Relaxed surfaces of PdBi (P63/mmc)

Miller indices refer to the conventional cell with roughly a = 4.3 Å, c = 5.7 Å. A slab's termination, or an adsorbate's site, needn't be the most stable one. Unless it was free, the lattice is the bulk crystal's, which may come from another functional.

A (11-22) slab with H added as an adsorbate (10 Bi, 1 H and 10 Pd atoms), relaxed in RPBE with the first 11 atoms held:
21
Lattice="7.2773 0 0 0 7.5391 0 0 0 23.1807" pbc="T T F"
Bi 1.528 4.94 6.77
Bi 4.575 6.314 6.867
Pd 5.839 3.921 7.651
Pd 2.298 0.13 7.794
Pd 7.028 6.425 8.174
Bi 7.135 1.557 8.543
Bi 3.507 2.679 8.587
Pd 4.679 0.153 9.536
Pd 1.055 3.942 9.451
Bi 5.842 5.024 10.34
Bi 2.204 6.457 10.34
Pd 7.017 0.041 11.233
Pd 3.351 3.942 11.195
Bi 4.665 1.58 12.017
Bi 0.86 2.699 12.063
Pd 2.175 0.281 12.878
Pd 4.67 6.499 12.882
Pd 5.802 3.945 13.057
Bi 0.03 6.194 13.798
Bi 3.045 4.572 13.942
H 3.507 7.271 13.898

A (11-22) slab with H added as an adsorbate (10 Bi, 1 H and 10 Pd atoms), relaxed in RPBE with the first 11 atoms held:
21
Lattice="7.2773 0 0 0 7.5391 0 0 0 23.1807" pbc="T T F"
Bi 1.528 4.94 6.77
Bi 4.575 6.314 6.867
Pd 5.839 3.921 7.651
Pd 2.298 0.13 7.794
Pd 7.028 6.425 8.174
Bi 7.135 1.557 8.543
Bi 3.507 2.679 8.587
Pd 4.679 0.153 9.536
Pd 1.055 3.942 9.451
Bi 5.842 5.024 10.34
Bi 2.204 6.457 10.34
Pd 6.976 0.159 11.158
Pd 3.367 3.951 11.263
Bi 0.87 2.638 12.066
Bi 4.494 1.55 12.179
Pd 4.639 6.403 12.476
Pd 2.052 0.065 12.911
Pd 5.78 3.892 13.205
Bi 2.848 4.959 13.914
Bi 7.01 6.359 13.891
H 6.752 3.125 14.213

A (11-22) slab with CO added as an adsorbate (10 Bi, 1 C, 1 O and 10 Pd atoms), relaxed in RPBE with the first 11 atoms held:
22
Lattice="7.2773 0 0 0 7.5391 0 0 0 23.1807" pbc="T T F"
Bi 1.528 4.94 6.77
Bi 4.575 6.314 6.867
Pd 5.839 3.921 7.651
Pd 2.298 0.13 7.794
Pd 7.028 6.425 8.174
Bi 7.135 1.557 8.543
Bi 3.507 2.679 8.587
Pd 4.679 0.153 9.536
Pd 1.055 3.942 9.451
Bi 5.842 5.024 10.34
Bi 2.204 6.457 10.34
Pd 6.985 0.198 11.142
Pd 3.354 3.96 11.297
Bi 4.499 1.551 12.08
Bi 0.82 2.761 12.078
Pd 4.634 6.389 12.483
Pd 2.085 0.215 12.84
Pd 5.634 3.889 13.504
Bi 7.055 6.441 13.803
Bi 2.771 5.032 13.927
C 5.911 3.004 15.186
O 6.137 2.538 16.221

A (11-22) slab (10 Bi and 10 Pd atoms), relaxed in RPBE with the first 11 atoms held:
20
Lattice="7.2773 0 0 0 7.5391 0 0 0 23.1807" pbc="T T F"
Bi 1.528 4.94 6.77
Bi 4.575 6.314 6.867
Pd 5.839 3.921 7.651
Pd 2.298 0.13 7.794
Pd 7.028 6.425 8.174
Bi 7.135 1.557 8.543
Bi 3.507 2.679 8.587
Pd 4.679 0.153 9.536
Pd 1.055 3.942 9.451
Bi 5.842 5.024 10.34
Bi 2.204 6.457 10.34
Pd 7.009 0.158 11.141
Pd 3.354 3.942 11.231
Bi 4.555 1.563 12.137
Bi 0.902 2.686 12.097
Pd 4.67 6.427 12.516
Pd 2.117 0.132 12.88
Pd 5.851 3.931 13.043
Bi 7.123 6.323 13.822
Bi 2.881 4.944 13.908
